Relaxed surfaces of MoB (I41/amd)

Miller indices refer to the conventional cell with roughly a = 3.1 Å, c = 17.0 Å. A slab's termination, or an adsorbate's site, needn't be the most stable one. Unless it was free, the lattice is the bulk crystal's, which may come from another functional.

A (100) slab with CO added as an adsorbate (B48CMo48O), relaxed in RPBE with the first 48 atoms held:
98
Lattice="6.276 0 0 0 17.0922 0 0 0 22.425" pbc="T T F"
B 2.354 8.122 6.024
B 5.492 8.122 6.024
B 0.785 8.97 6.024
B 3.923 8.97 6.024
B 0.785 3.8 6.111
B 3.923 3.8 6.111
B 2.354 13.292 6.111
B 5.492 13.292 6.111
Mo 0.785 1.296 6.152
Mo 3.923 1.296 6.152
Mo 2.354 5.482 6.175
Mo 5.492 5.482 6.175
Mo 0.785 11.611 6.175
Mo 3.923 11.611 6.175
Mo 2.354 15.796 6.152
Mo 5.492 15.796 6.152
B 2.354 0.522 7.537
B 5.492 0.522 7.537
B 0.785 16.57 7.537
B 3.923 16.57 7.537
Mo 2.354 3.028 7.626
Mo 5.492 3.028 7.626
B 0.785 4.81 7.617
B 3.923 4.81 7.617
Mo 0.785 7.31 7.574
Mo 3.923 7.31 7.574
Mo 2.354 9.783 7.574
Mo 5.492 9.783 7.574
B 2.354 12.282 7.617
B 5.492 12.282 7.617
Mo 0.785 14.064 7.626
Mo 3.923 14.064 7.626
Mo 0.785 1.221 9.176
Mo 3.923 1.221 9.176
B 0.785 3.751 9.194
B 3.923 3.751 9.194
Mo 2.354 5.521 9.193
Mo 5.492 5.521 9.193
B 2.354 8.032 9.161
B 5.492 8.032 9.161
B 0.785 9.06 9.161
B 3.923 9.06 9.161
Mo 0.785 11.571 9.193
Mo 3.923 11.571 9.193
B 2.354 13.341 9.194
B 5.492 13.341 9.194
Mo 2.354 15.871 9.176
Mo 5.492 15.871 9.176
Mo 2.351 3.03 10.738
Mo 5.492 3.027 10.735
B 0.784 4.798 10.735
B 3.921 4.796 10.731
Mo 0.785 7.327 10.748
Mo 2.365 9.771 10.738
Mo 5.491 9.768 10.741
B 2.36 12.292 10.74
B 5.484 12.294 10.735
Mo 0.786 14.062 10.735
Mo 3.92 14.063 10.736
B 2.354 0.516 10.764
B 5.491 0.516 10.765
Mo 3.926 7.33 10.751
B 0.783 16.577 10.764
B 3.923 16.577 10.764
B 0.781 3.745 12.31
B 3.92 3.733 12.305
Mo 2.357 5.532 12.316
Mo 5.476 5.521 12.301
B 0.776 9.08 12.338
Mo 3.928 11.549 12.329
Mo 0.78 11.566 12.287
B 2.356 13.345 12.307
B 5.49 13.36 12.296
Mo 2.354 15.854 12.345
Mo 0.785 1.233 12.351
Mo 3.921 1.233 12.353
B 5.492 8.036 12.399
B 2.353 8.056 12.383
B 3.931 9.096 12.406
Mo 5.49 15.855 12.351
Mo 5.492 3.061 13.747
Mo 0.787 14.031 13.746
Mo 2.349 3.067 13.75
B 3.924 4.729 13.818
B 0.777 4.759 13.817
Mo 0.808 7.274 13.781
Mo 3.91 7.27 13.762
B 2.345 12.345 13.818
B 5.502 12.382 13.804
Mo 3.923 14.027 13.752
B 2.354 0.412 13.899
B 5.491 0.423 13.896
Mo 2.247 9.826 13.87
Mo 5.546 9.817 13.856
B 0.784 16.666 13.901
B 3.923 16.659 13.898
C 0.965 9.433 15.339
O 6.225 9.372 16.049

A (100) slab with CO added as an adsorbate (B48CMo48O), relaxed in RPBE with the first 48 atoms held:
98
Lattice="6.276 0 0 0 17.0922 0 0 0 22.425" pbc="T T F"
B 2.354 8.122 6.024
B 5.492 8.122 6.024
B 0.785 8.97 6.024
B 3.923 8.97 6.024
B 0.785 3.8 6.111
B 3.923 3.8 6.111
B 2.354 13.292 6.111
B 5.492 13.292 6.111
Mo 0.785 1.296 6.152
Mo 3.923 1.296 6.152
Mo 2.354 5.482 6.175
Mo 5.492 5.482 6.175
Mo 0.785 11.611 6.175
Mo 3.923 11.611 6.175
Mo 2.354 15.796 6.152
Mo 5.492 15.796 6.152
B 2.354 0.522 7.537
B 5.492 0.522 7.537
B 0.785 16.57 7.537
B 3.923 16.57 7.537
Mo 2.354 3.028 7.626
Mo 5.492 3.028 7.626
B 0.785 4.81 7.617
B 3.923 4.81 7.617
Mo 0.785 7.31 7.574
Mo 3.923 7.31 7.574
Mo 2.354 9.783 7.574
Mo 5.492 9.783 7.574
B 2.354 12.282 7.617
B 5.492 12.282 7.617
Mo 0.785 14.064 7.626
Mo 3.923 14.064 7.626
Mo 0.785 1.221 9.176
Mo 3.923 1.221 9.176
B 0.785 3.751 9.194
B 3.923 3.751 9.194
Mo 2.354 5.521 9.193
Mo 5.492 5.521 9.193
B 2.354 8.032 9.161
B 5.492 8.032 9.161
B 0.785 9.06 9.161
B 3.923 9.06 9.161
Mo 0.785 11.571 9.193
Mo 3.923 11.571 9.193
B 2.354 13.341 9.194
B 5.492 13.341 9.194
Mo 2.354 15.871 9.176
Mo 5.492 15.871 9.176
Mo 2.353 3.026 10.734
Mo 5.492 3.026 10.734
B 0.784 4.798 10.732
B 3.923 4.794 10.728
Mo 0.784 7.32 10.735
B 2.359 12.297 10.731
B 5.486 12.297 10.731
Mo 0.785 14.067 10.734
Mo 3.923 14.062 10.737
B 2.354 0.515 10.764
B 5.491 0.515 10.765
Mo 3.922 7.333 10.756
Mo 2.359 9.764 10.751
Mo 5.487 9.764 10.751
B 0.785 16.577 10.763
B 3.923 16.576 10.765
Mo 0.785 1.239 12.349
B 0.784 3.742 12.299
B 3.922 3.729 12.308
Mo 2.371 5.522 12.291
Mo 5.474 5.522 12.292
B 0.784 9.044 12.335
Mo 0.785 11.578 12.28
Mo 3.923 11.562 12.319
B 2.356 13.354 12.305
B 5.49 13.354 12.305
Mo 3.923 1.234 12.354
B 2.35 8.029 12.408
B 5.494 8.029 12.408
Mo 2.353 15.857 12.351
Mo 5.492 15.857 12.351
B 3.922 9.094 12.468
Mo 2.347 3.062 13.749
Mo 5.498 3.062 13.749
Mo 0.784 14.024 13.748
Mo 3.923 14.042 13.745
B 0.784 4.744 13.8
B 3.922 4.738 13.81
Mo 3.922 7.212 13.784
Mo 2.237 9.856 13.824
Mo 5.607 9.857 13.823
B 2.357 12.348 13.814
B 5.488 12.347 13.814
B 2.351 0.423 13.9
B 5.494 0.423 13.9
Mo 0.784 7.286 13.862
B 0.785 16.674 13.897
B 3.923 16.664 13.901
C 0.787 8.659 15.272
O 0.789 9.799 15.815
